Relaxed structures from a DFT study of interstitial H in amorphous InGaZnO4 of low density (5.24 g/cm³)

They can include metastable forms and reference structures, such as a clean host or a free molecule. Learned potentials proposed many of the starting structures, and made any amorphous part.

A periodic cell (Ga24HIn24O96Zn24, charge +1), relaxed in HSE06:
169
Lattice="13.1051 0 0 0 13.1051 0 0 0 13.1051" pbc="T T T"
O 5.737 12.641 0.016
Zn 4.935 2.062 0.141
Zn 10.683 4.546 0.127
Ga 9.671 7.68 0.142
O 0.282 10.495 0.211
O 1.331 5.411 0.34
O 11.402 8.185 0.34
O 5.134 4.124 0.379
O 9.324 5.92 0.511
Zn 7.562 10.166 0.534
Ga 4.688 11.102 0.53
In 2.507 7.143 0.6
O 5.66 9.494 0.554
Zn 12.458 12.117 0.64
O 3.202 1.357 0.745
O 2.885 11.333 0.827
O 10.805 0.095 0.95
O 6.622 6.655 1.157
O 8.734 8.802 1.248
O 8.107 11.908 1.278
O 6.334 2.063 1.579
O 10.172 3.285 1.639
Ga 0.533 4.407 1.695
In 1.513 0.873 1.796
O 12.023 5.438 1.763
O 0.299 2.587 1.89
Ga 8.119 5.98 1.894
Zn 5.486 8.035 1.852
O 1.237 8.263 1.912
In 12.484 7.493 2.021
Zn 1.425 10.33 1.956
Zn 11.577 1.933 2.057
Ga 5.615 3.755 2.094
In 6.456 13.085 2.079
O 3.752 7.085 2.287
Ga 9.526 12.692 2.256
O 5.094 11.53 2.446
O 0.305 12.177 2.436
In 8.398 2.67 2.522
O 7.274 4.431 2.573
Zn 9.897 9.337 2.626
O 8.215 0.729 3.06
O 1.286 5.055 3.284
O 10.137 11.25 3.349
O 4.384 3.851 3.401
In 10.77 4.717 3.351
O 9.192 6.234 3.365
O 11.365 8.443 3.435
O 10.892 0.818 3.507
Zn 3.208 5.459 3.477
O 2.386 0.631 3.633
O 2.549 10.266 3.575
O 5.589 8.635 3.791
In 3.345 8.438 3.907
In 3.618 12.113 3.877
O 5.31 0.641 4.025
Zn 5.859 10.492 4.009
In 12.152 12.374 4.028
O 12.061 3.331 4.285
O 9.189 3.487 4.311
O 7.337 11.605 4.343
O 8.765 8.959 4.48
Zn 8.125 5.067 4.689
Ga 8.898 10.806 4.701
Ga 0.413 4.342 4.777
In 4.553 2.388 4.92
O 11.74 5.92 4.881
Zn 10.578 2.077 5.044
O 3.346 6.723 4.992
In 10.36 7.533 5.045
Zn 7.052 8.03 4.954
In 7.077 0.414 5.203
Ga 1.642 1.311 5.178
O 1.853 3.135 5.24
O 6.691 6.137 5.395
O 4.469 10.989 5.423
O 0.133 0.398 5.555
O 11.841 11.407 5.803
O 8.987 0.888 5.924
O 6.571 2.404 5.921
Zn 4.785 5.967 5.965
O 3.23 1.016 6.112
H 10.936 11.144 6.054
O 9.36 5.972 6.193
O 4.244 4.008 6.297
O 9.289 11.07 6.472
O 0.428 4.715 6.629
In 11.235 4.903 6.662
O 10.46 3.031 6.823
Ga 2.397 3.991 6.889
In 8.473 2.639 7.044
O 7.437 8.443 6.986
O 10.544 8.601 6.992
O 6.337 12.587 7.01
Ga 4.836 11.493 7.109
Ga 12.741 12.584 7.165
In 7.667 6.298 7.372
Ga 8.93 9.477 7.394
Zn 9.412 12.818 7.397
Zn 5.658 3.426 7.475
O 5.429 6.59 7.816
Ga 2.732 0.85 7.886
O 2.651 5.541 7.854
O 7.408 4.234 7.987
O 0.003 10.98 8.033
O 11.183 0.118 8.086
In 12.237 9.187 8.088
Zn 0.651 5.945 8.193
Zn 5.628 8.435 8.214
O 1.031 0.23 8.257
O 2.364 2.682 8.284
O 0.633 7.852 8.34
O 3.795 12.5 8.315
O 5.228 10.245 8.406
Ga 6.324 0.417 8.563
O 8.1 1.01 8.589
O 5.196 1.86 8.588
O 11.485 5.696 8.557
Ga 4.03 5.946 8.955
O 8.545 10.273 9.002
O 12.453 2.852 9.108
Ga 11.351 1.428 9.338
O 8.52 6.586 9.31
Ga 1.091 3.173 9.533
Zn 1.069 11.727 9.453
O 4.976 4.495 9.636
O 9.9 2.604 9.746
Zn 6.718 10.474 9.749
Zn 11.127 4.139 9.773
O 3.587 7.526 9.804
Zn 7.093 4.656 9.922
O 11.15 8.932 9.924
O 1.008 4.957 9.963
In 10.573 6.944 9.956
Zn 4.199 11.837 10.112
O 6.165 12.473 10.109
Ga 5.153 2.751 10.206
In 1.608 8.065 10.177
Ga 8.397 1.777 10.313
O 6.3 8.514 10.258
O 0.841 10.039 10.53
O 6.982 2.856 10.693
Ga 7.598 7.34 10.729
In 9.509 10.108 10.786
O 2.369 12.351 10.823
O 11.608 0.848 11.088
O 1.253 2.279 11.11
O 10.988 5.399 11.291
O 0.017 7.394 11.331
O 4.376 1.75 11.431
O 6.919 5.826 11.465
O 9.114 8.075 11.511
In 4.57 8.528 11.522
O 8.521 0.449 11.58
O 4.308 10.597 11.595
In 0.053 5.359 11.747
O 7.669 10.737 11.674
Ga 7.037 12.474 11.833
In 12.346 9.337 11.899
O 10.894 11.008 11.928
In 2.532 0.931 11.967
Ga 12.795 1.885 12.052
In 2.09 10.67 12.147
O 2.489 8.579 12.173
Zn 10.311 12.905 12.155
O 12.297 3.553 12.608
O 4.35 6.806 12.613
Ga 5.752 5.72 12.888
O 0.523 0.526 13.039

A periodic cell (Ga24HIn24O96Zn24, charge +1), relaxed in r2SCAN:
169
Lattice="13.1051 0 0 0 13.1051 0 0 0 13.1051" pbc="T T T"
O 5.72 12.637 0.024
Zn 4.998 1.962 0.119
Zn 10.706 4.524 0.15
Ga 9.697 7.657 0.155
O 0.28 10.463 0.23
O 5.173 4.072 0.331
O 1.334 5.426 0.311
O 11.435 8.167 0.35
O 9.348 5.897 0.54
O 5.647 9.456 0.541
Zn 7.554 10.124 0.533
Ga 4.68 11.081 0.541
In 2.546 7.119 0.601
O 3.248 1.324 0.744
Zn 12.436 12.081 0.655
O 2.873 11.338 0.834
O 10.794 13.103 0.942
O 6.63 6.645 1.127
O 8.735 8.773 1.256
O 8.092 11.859 1.281
O 6.37 2.025 1.571
O 10.223 3.271 1.675
Ga 0.561 4.406 1.665
In 1.551 0.802 1.785
O 12.039 5.429 1.758
O 0.413 2.582 1.889
Ga 8.114 5.974 1.902
Zn 5.505 8.012 1.859
In 12.528 7.481 2.039
O 1.303 8.251 1.97
Zn 1.421 10.33 1.969
Ga 5.629 3.719 2.059
In 6.461 13.04 2.109
Ga 9.531 12.654 2.236
Zn 11.72 2.083 2.337
O 3.795 7.019 2.278
O 0.32 12.132 2.446
In 8.425 2.635 2.512
O 5.092 11.472 2.451
O 7.282 4.408 2.569
Zn 9.907 9.319 2.62
O 8.239 0.689 3.079
In 10.747 4.736 3.347
O 1.296 5.08 3.263
O 4.39 3.815 3.367
O 9.165 6.238 3.394
O 11.378 8.438 3.442
O 10.148 11.228 3.358
O 10.909 0.805 3.528
Zn 3.232 5.41 3.473
O 2.411 0.624 3.64
O 2.537 10.256 3.584
O 5.582 8.587 3.787
In 3.299 8.393 3.872
In 3.628 12.086 3.9
O 5.317 0.605 4.023
Zn 5.863 10.435 4.022
In 12.146 12.322 4.035
O 12.078 3.288 4.2
O 9.194 3.462 4.327
O 7.321 11.584 4.325
O 8.753 8.94 4.463
Ga 0.412 4.344 4.744
Zn 8.098 5.013 4.7
Ga 8.887 10.787 4.696
In 4.546 2.365 4.908
O 11.766 5.888 4.869
O 3.332 6.677 4.984
In 10.35 7.514 5.043
Zn 7.051 8.004 4.951
Zn 10.563 2.032 5.067
In 7.093 0.397 5.214
Ga 1.643 1.301 5.176
O 1.866 3.13 5.208
O 6.694 6.11 5.4
O 4.479 10.934 5.434
O 0.129 0.388 5.554
O 11.82 11.388 5.839
O 9.01 0.861 5.948
O 6.584 2.394 5.92
Zn 4.788 5.963 5.959
O 3.233 0.995 6.116
H 10.896 11.158 6.078
O 9.375 5.936 6.196
O 4.249 4 6.286
O 9.266 11.063 6.471
O 0.431 4.688 6.611
In 11.25 4.891 6.68
O 10.502 2.996 6.818
Ga 2.395 3.99 6.871
O 7.425 8.434 6.978
O 10.533 8.593 6.974
O 6.332 12.558 7.013
In 8.498 2.623 7.076
Ga 4.828 11.462 7.117
Ga 12.751 12.586 7.171
In 7.686 6.29 7.39
Ga 8.918 9.466 7.399
Zn 9.396 12.784 7.439
Zn 5.665 3.416 7.459
O 2.646 5.549 7.831
O 5.435 6.567 7.816
Ga 2.741 0.853 7.899
O 7.41 4.217 8.005
In 12.244 9.216 8.039
O 0.108 10.974 7.984
O 11.184 0.078 8.114
Zn 0.644 5.93 8.187
Zn 5.613 8.411 8.216
O 1.02 0.268 8.283
O 2.378 2.691 8.285
O 0.625 7.842 8.292
O 3.783 12.477 8.32
O 5.207 10.217 8.429
Ga 6.306 0.394 8.567
O 8.092 0.967 8.595
O 5.177 1.845 8.567
O 11.536 5.68 8.576
Ga 4.023 5.93 8.949
O 8.52 10.307 8.986
O 12.444 2.858 9.108
Ga 11.361 1.415 9.344
O 8.599 6.61 9.293
Zn 1.099 11.727 9.442
Ga 1.091 3.161 9.533
O 4.971 4.485 9.644
O 9.877 2.589 9.692
Zn 11.091 4.125 9.771
O 3.586 7.529 9.775
Zn 6.702 10.453 9.754
Zn 7.094 4.63 9.925
O 11.139 8.999 9.871
O 1.045 4.957 9.957
In 10.687 6.968 9.998
In 1.583 8.046 10.146
Zn 4.195 11.813 10.116
O 6.15 12.453 10.118
Ga 5.139 2.735 10.196
Ga 8.392 1.75 10.314
O 6.324 8.483 10.25
O 0.828 10.033 10.52
O 6.972 2.827 10.69
Ga 7.651 7.322 10.712
In 9.496 10.118 10.774
O 2.369 12.332 10.815
O 11.586 0.866 11.111
O 1.242 2.274 11.12
O 12.985 7.367 11.198
O 10.965 5.344 11.308
O 4.396 1.692 11.412
O 6.966 5.802 11.45
O 9.159 8.067 11.52
In 4.577 8.502 11.508
O 8.52 0.425 11.587
O 4.295 10.574 11.604
In 0.044 5.337 11.73
O 7.644 10.71 11.68
Ga 7.027 12.456 11.843
In 12.328 9.346 11.881
O 10.892 11 11.934
In 2.534 0.917 11.964
Ga 12.793 1.869 12.096
In 2.08 10.649 12.148
O 2.447 8.532 12.151
Zn 10.308 12.891 12.166
O 4.355 6.756 12.57
O 12.338 3.547 12.669
Ga 5.773 5.686 12.86
O 0.53 0.48 13.037

A periodic cell (Ga24HIn24O96Zn24, charge +1), relaxed in HSE06:
169
Lattice="13.1051 0 0 0 13.1051 0 0 0 13.1051" pbc="T T T"
O 5.732 12.625 0.01
Zn 4.959 2.011 0.127
Zn 10.714 4.524 0.148
Ga 9.679 7.656 0.141
O 0.283 10.478 0.203
O 1.356 5.424 0.325
O 11.405 8.178 0.331
O 5.145 4.088 0.371
O 9.345 5.896 0.527
O 5.641 9.464 0.544
Zn 7.544 10.113 0.519
Ga 4.685 11.087 0.527
In 2.523 7.148 0.599
O 3.232 1.307 0.735
Zn 12.458 12.093 0.666
O 2.883 11.313 0.826
O 10.771 13.032 0.92
O 6.616 6.623 1.159
O 8.728 8.765 1.246
O 8.056 11.84 1.287
O 6.355 2.028 1.566
O 10.238 3.293 1.687
Ga 0.588 4.445 1.698
In 1.545 0.839 1.789
O 12.056 5.448 1.772
O 0.43 2.621 1.887
Ga 8.118 5.957 1.889
Zn 5.492 8.012 1.853
O 1.252 8.264 1.914
In 12.496 7.507 2.009
Zn 1.433 10.322 1.958
Ga 5.642 3.714 2.081
In 6.455 13.062 2.086
Ga 9.507 12.62 2.2
O 3.76 7.072 2.289
Zn 11.747 2.146 2.394
O 5.088 11.507 2.446
O 0.333 12.152 2.449
In 8.455 2.635 2.512
O 7.306 4.385 2.552
Zn 9.88 9.31 2.631
O 8.252 0.693 3.029
In 10.753 4.766 3.349
O 1.312 5.087 3.3
O 4.414 3.834 3.394
O 9.165 6.239 3.377
O 11.357 8.419 3.432
O 10.137 11.233 3.35
O 10.937 0.83 3.533
Zn 3.244 5.445 3.48
O 2.41 0.622 3.634
O 2.551 10.248 3.585
O 5.598 8.618 3.787
In 3.352 8.423 3.91
In 3.618 12.089 3.88
O 5.326 0.624 4.021
Zn 5.865 10.474 4.005
In 12.151 12.349 4.019
O 12.078 3.324 4.2
O 9.204 3.476 4.313
O 7.336 11.595 4.344
O 8.764 8.949 4.48
Zn 8.114 5.033 4.69
Ga 8.899 10.799 4.7
Ga 0.417 4.35 4.765
In 4.566 2.371 4.914
O 11.742 5.899 4.889
O 3.362 6.711 4.995
Zn 7.056 8.005 4.95
Zn 10.544 2.046 5.065
In 10.358 7.525 5.055
In 7.078 0.395 5.214
Ga 1.652 1.296 5.176
O 1.843 3.124 5.234
O 6.693 6.11 5.395
O 4.476 10.97 5.422
O 0.149 0.374 5.55
O 11.837 11.395 5.801
O 8.985 0.869 5.935
O 6.579 2.386 5.925
Zn 4.788 5.946 5.971
O 3.239 1.011 6.113
H 10.934 11.13 6.054
O 9.364 5.957 6.195
O 4.245 3.985 6.292
O 9.288 11.055 6.471
O 0.411 4.694 6.62
In 11.229 4.893 6.678
O 10.466 3.015 6.811
Ga 2.398 3.965 6.883
O 7.436 8.419 6.979
O 10.544 8.588 6.98
O 6.338 12.564 7.014
In 8.478 2.615 7.072
Ga 4.836 11.471 7.11
Ga 12.746 12.567 7.159
In 7.668 6.277 7.373
Ga 8.926 9.458 7.384
Zn 9.416 12.794 7.409
Zn 5.66 3.407 7.473
O 2.65 5.517 7.843
O 5.431 6.565 7.817
Ga 2.735 0.833 7.885
O 7.411 4.213 7.989
O 0.011 10.959 8.02
O 11.189 0.1 8.09
In 12.241 9.167 8.081
Zn 0.653 5.922 8.19
Zn 5.623 8.41 8.213
O 1.034 0.212 8.255
O 2.362 2.664 8.285
O 0.637 7.829 8.328
O 3.796 12.481 8.313
O 5.223 10.218 8.403
Ga 6.322 0.394 8.566
O 8.1 0.982 8.594
O 5.199 1.84 8.584
O 11.489 5.671 8.568
Ga 4.026 5.921 8.952
O 8.53 10.254 8.987
O 12.452 2.835 9.102
Ga 11.36 1.405 9.348
O 8.519 6.557 9.31
Zn 1.072 11.707 9.445
Ga 1.089 3.151 9.537
O 4.978 4.474 9.632
O 9.896 2.581 9.731
Zn 6.708 10.452 9.745
Zn 11.129 4.112 9.788
O 3.588 7.503 9.798
Zn 7.099 4.632 9.925
O 11.14 8.9 9.896
O 1.016 4.938 9.959
In 10.575 6.916 9.962
Zn 4.195 11.828 10.116
O 6.162 12.45 10.109
Ga 5.156 2.732 10.202
In 1.609 8.047 10.167
Ga 8.4 1.748 10.32
O 6.3 8.487 10.255
O 0.845 10.02 10.518
O 6.986 2.83 10.691
Ga 7.596 7.312 10.729
In 9.497 10.07 10.763
O 2.364 12.335 10.82
O 11.606 0.846 11.104
O 1.242 2.26 11.116
O 10.991 5.375 11.297
O 0.01 7.38 11.315
O 4.375 1.726 11.418
O 6.924 5.798 11.469
O 9.114 8.044 11.51
In 4.572 8.512 11.519
O 8.522 0.415 11.577
O 4.308 10.582 11.592
In 0.062 5.348 11.743
O 7.663 10.704 11.666
Ga 7.036 12.443 11.834
In 12.344 9.328 11.881
O 10.905 10.971 11.857
In 2.529 0.917 11.961
Ga 12.792 1.871 12.086
In 2.086 10.655 12.144
Zn 10.32 12.856 12.137
O 2.491 8.565 12.162
O 12.322 3.552 12.619
O 4.354 6.787 12.606
Ga 5.747 5.691 12.885
O 0.528 0.51 13.054

A periodic cell (Ga24HIn24O96Zn24, charge +1), relaxed in r2SCAN:
169
Lattice="13.1051 0 0 0 13.1051 0 0 0 13.1051" pbc="T T T"
O 5.699 12.657 0.046
Zn 4.974 1.847 0.117
Zn 10.696 4.558 0.119
Ga 9.705 7.646 0.105
O 0.272 10.467 0.228
O 5.143 4.06 0.279
O 1.331 5.407 0.308
O 11.445 8.157 0.32
O 9.322 5.895 0.491
Zn 7.558 10.129 0.52
In 2.548 7.099 0.57
O 5.665 9.458 0.558
Ga 4.682 11.069 0.553
Zn 12.451 12.081 0.688
O 3.169 1.343 0.765
O 10.826 0.093 0.947
O 2.871 11.3 0.852
O 6.619 6.64 1.076
O 8.743 8.769 1.196
O 8.13 11.897 1.215
O 6.342 2.003 1.558
O 10.193 3.261 1.638
Ga 0.47 4.329 1.594
O 12.008 5.433 1.751
Zn 5.503 7.993 1.847
In 1.519 0.826 1.88
Ga 8.096 5.97 1.862
Zn 11.559 1.848 2.023
O 0.274 2.526 2.032
Ga 5.597 3.709 1.998
In 12.521 7.475 2.046
O 1.312 8.229 1.976
Zn 1.421 10.321 1.982
O 3.793 6.978 2.242
In 6.495 13.015 2.161
Ga 9.549 12.661 2.252
In 8.378 2.651 2.471
O 7.251 4.408 2.527
Zn 9.929 9.352 2.522
O 5.095 11.456 2.453
O 0.302 12.129 2.489
O 8.283 0.715 3.062
O 1.264 4.956 3.214
In 10.755 4.713 3.333
O 10.129 11.199 3.312
O 4.405 3.807 3.355
Zn 3.188 5.361 3.421
O 9.152 6.205 3.351
O 11.373 8.499 3.394
O 10.95 0.75 3.507
O 2.533 10.233 3.602
O 2.449 0.59 3.704
In 3.252 8.344 3.825
O 5.537 8.573 3.783
In 3.648 12.048 3.896
O 5.386 0.609 4.024
Zn 5.876 10.411 4.033
In 12.185 12.292 4.148
O 7.328 11.612 4.183
O 9.165 3.446 4.329
O 11.952 3.351 4.443
O 8.684 8.9 4.381
Ga 8.873 10.737 4.64
Ga 0.451 4.204 4.714
Zn 8.096 5.02 4.682
O 11.717 6.018 4.788
Zn 10.472 2.008 4.935
In 4.678 2.405 4.911
O 3.284 6.624 4.935
Zn 7.003 7.969 4.944
In 10.286 7.561 4.971
O 1.894 3.076 5.234
In 7.09 0.321 5.29
Ga 1.787 1.236 5.305
O 6.671 6.073 5.383
O 4.526 10.969 5.462
O 0.303 0.303 5.678
Zn 4.765 5.969 5.911
O 11.477 11.655 5.933
O 9.035 0.912 5.954
O 6.562 2.34 6.029
O 3.444 1.055 6.148
O 9.351 5.921 6.173
O 4.254 4.008 6.306
O 8.793 11.024 6.428
O 0.403 4.682 6.562
In 11.284 5.018 6.578
Ga 2.392 4.019 6.846
O 10.498 3.057 6.94
O 10.475 8.632 6.922
Zn 9.89 12.529 6.877
O 7.373 8.362 6.966
In 8.407 2.572 7.139
O 6.23 12.643 7.103
Ga 4.772 11.485 7.171
Ga 12.712 12.464 7.174
In 7.658 6.245 7.399
Ga 8.836 9.449 7.374
H 11.115 2.682 7.608
Zn 5.599 3.585 7.637
O 2.573 5.582 7.792
O 5.38 6.584 7.769
O 0.344 10.865 7.771
In 12.209 9.269 7.937
Ga 3.38 1.13 7.979
O 7.417 4.212 8.038
O 2.276 2.634 8.206
Zn 0.598 5.924 8.168
Zn 5.621 8.43 8.187
O 11.128 13.036 8.208
O 0.531 7.832 8.263
O 3.572 12.431 8.335
O 5.173 10.236 8.467
O 5.06 1.786 8.645
O 11.526 5.609 8.556
O 0.555 0.269 8.691
Ga 6.411 0.437 8.664
O 8.061 1.205 8.749
Ga 3.971 5.968 8.893
O 12.281 2.73 9.015
O 8.455 10.137 9.022
O 8.636 6.534 9.298
Ga 12.069 0.914 9.409
Ga 0.973 3.096 9.445
O 4.764 4.399 9.431
Zn 1.203 11.672 9.371
O 3.542 7.553 9.735
Zn 11.074 4.053 9.801
O 11.17 9.017 9.83
Zn 6.677 10.438 9.799
O 0.949 4.869 9.899
In 10.746 6.961 9.965
Zn 7.77 4.497 10.085
In 1.555 8.1 10.07
O 9.371 3.331 10.17
O 6.305 8.449 10.234
Zn 4.2 11.85 10.159
O 6.14 12.472 10.162
Ga 5.093 2.851 10.304
Ga 8.368 1.864 10.482
O 0.83 10.066 10.496
Ga 7.647 7.296 10.673
In 9.508 10.108 10.747
O 6.829 2.836 10.838
O 2.39 12.324 10.861
O 1.102 2.208 11.041
O 11.486 0.992 11.16
O 13.006 7.388 11.157
O 11.071 5.369 11.331
O 4.274 1.734 11.415
O 6.967 5.759 11.382
O 9.174 8.05 11.469
In 4.554 8.483 11.474
O 4.313 10.556 11.614
O 8.511 0.468 11.662
In 0.085 5.366 11.715
O 7.654 10.727 11.673
In 12.332 9.355 11.862
O 10.887 11.024 11.918
Ga 7.041 12.466 11.897
In 2.445 0.932 11.983
O 2.429 8.523 12.129
Ga 12.743 1.909 12.172
In 2.089 10.638 12.154
Zn 10.278 12.883 12.173
O 4.35 6.728 12.516
O 12.417 3.585 12.816
Ga 5.784 5.66 12.798
O 0.488 0.521 13.09

A periodic cell (Ga24HIn24O96Zn24, charge +1), relaxed in HSE06:
169
Lattice="13.1051 0 0 0 13.1051 0 0 0 13.1051" pbc="T T T"
O 5.708 12.649 0.038
Zn 4.939 1.903 0.119
Zn 10.684 4.549 0.099
Ga 9.682 7.646 0.093
O 0.275 10.484 0.204
O 5.123 4.075 0.313
O 1.344 5.39 0.317
O 11.41 8.171 0.307
O 9.318 5.895 0.483
Zn 7.557 10.13 0.513
Ga 4.69 11.076 0.544
In 2.524 7.116 0.565
O 5.667 9.475 0.571
Zn 12.476 12.098 0.695
O 3.155 1.326 0.752
O 2.884 11.27 0.848
O 10.821 0.071 0.936
O 6.608 6.618 1.109
O 8.732 8.761 1.193
O 8.108 11.897 1.214
O 6.335 2.014 1.549
O 10.191 3.272 1.639
Ga 0.499 4.365 1.637
O 12.024 5.438 1.762
Zn 5.492 7.996 1.837
In 1.515 0.861 1.877
Ga 8.103 5.956 1.857
O 1.256 8.23 1.904
Zn 11.558 1.865 2.019
O 0.276 2.554 1.985
Ga 5.608 3.711 2.019
In 12.486 7.488 2.008
Zn 1.431 10.292 1.96
In 6.492 13.043 2.144
Ga 9.539 12.645 2.226
O 3.758 7.03 2.252
In 8.392 2.655 2.469
O 7.267 4.395 2.522
Zn 9.909 9.341 2.531
O 5.09 11.497 2.455
O 0.323 12.155 2.489
O 8.297 0.723 3.019
In 10.764 4.718 3.33
O 1.279 4.952 3.256
O 9.163 6.197 3.337
O 10.114 11.197 3.293
O 4.426 3.827 3.378
Zn 3.197 5.392 3.433
O 11.357 8.471 3.384
O 10.969 0.762 3.501
O 2.537 10.21 3.599
O 2.455 0.594 3.694
O 5.558 8.605 3.788
In 3.318 8.369 3.867
In 3.617 12.035 3.866
O 5.421 0.647 4.019
Zn 5.877 10.456 4.023
In 12.211 12.329 4.134
O 7.348 11.626 4.207
O 9.173 3.454 4.315
O 11.96 3.354 4.416
O 8.703 8.902 4.398
Ga 8.888 10.743 4.642
Ga 0.439 4.211 4.745
Zn 8.116 5.037 4.675
O 11.697 6.005 4.809
Zn 10.466 2.018 4.919
In 4.707 2.415 4.917
O 3.316 6.654 4.948
Zn 7.015 7.97 4.945
In 10.299 7.562 4.978
In 7.086 0.329 5.291
Ga 1.806 1.233 5.304
O 1.865 3.072 5.268
O 6.678 6.074 5.384
O 4.515 11.011 5.446
O 0.349 0.267 5.677
O 9.021 0.922 5.945
Zn 4.773 5.953 5.926
O 11.478 11.685 5.887
O 6.57 2.346 6.045
O 3.46 1.083 6.143
O 9.345 5.936 6.176
O 4.257 3.997 6.313
O 8.821 11.005 6.43
O 0.371 4.683 6.58
In 11.263 5.025 6.591
Zn 9.895 12.536 6.848
O 10.485 3.066 6.941
Ga 2.402 3.994 6.861
O 10.494 8.62 6.932
O 7.386 8.348 6.969
In 8.405 2.563 7.143
O 6.242 12.655 7.102
Ga 4.783 11.498 7.161
Ga 12.706 12.437 7.16
In 7.649 6.235 7.388
Ga 8.85 9.435 7.368
H 11.104 2.693 7.603
Zn 5.61 3.578 7.644
O 2.574 5.554 7.799
O 5.379 6.582 7.773
O 0.293 10.832 7.778
Ga 3.395 1.131 7.97
O 7.433 4.21 8.035
In 12.218 9.213 7.976
O 2.271 2.616 8.215
Zn 0.601 5.906 8.179
Zn 5.638 8.43 8.184
O 11.128 13.026 8.186
O 0.548 7.809 8.308
O 3.594 12.441 8.326
O 5.194 10.24 8.436
O 11.48 5.606 8.557
O 0.54 0.237 8.681
Ga 6.42 0.44 8.665
O 5.066 1.781 8.65
O 8.06 1.226 8.761
Ga 3.971 5.961 8.89
O 12.266 2.712 9.013
O 8.471 10.097 9.024
O 8.581 6.524 9.302
Ga 12.062 0.894 9.39
Ga 0.956 3.078 9.442
O 4.766 4.395 9.427
Zn 1.169 11.652 9.381
Zn 11.075 4.045 9.823
O 3.54 7.526 9.758
Zn 6.688 10.44 9.79
O 0.912 4.843 9.903
In 10.648 6.928 9.938
O 11.177 8.939 9.857
Zn 7.753 4.49 10.098
In 1.576 8.093 10.102
O 9.369 3.343 10.244
O 6.283 8.454 10.236
Zn 4.202 11.857 10.156
O 6.151 12.472 10.154
Ga 5.085 2.848 10.299
Ga 8.364 1.87 10.5
O 0.841 10.05 10.501
Ga 7.602 7.289 10.681
In 9.509 10.071 10.745
O 6.816 2.829 10.837
O 2.389 12.321 10.866
O 1.097 2.184 11.026
O 11.498 0.958 11.141
O 11.081 5.418 11.318
O 0.023 7.397 11.28
O 4.242 1.768 11.417
O 6.939 5.757 11.399
O 9.129 8.037 11.465
In 4.55 8.49 11.479
O 4.328 10.561 11.604
O 8.509 0.463 11.659
In 0.086 5.366 11.724
O 7.67 10.727 11.661
In 12.346 9.337 11.869
O 10.892 10.999 11.868
Ga 7.046 12.458 11.893
In 2.435 0.929 11.976
Ga 12.735 1.902 12.147
O 2.476 8.553 12.143
In 2.098 10.641 12.152
Zn 10.285 12.86 12.156
O 4.354 6.758 12.553
O 12.367 3.58 12.734
Ga 5.765 5.666 12.821
O 0.488 0.544 13.094
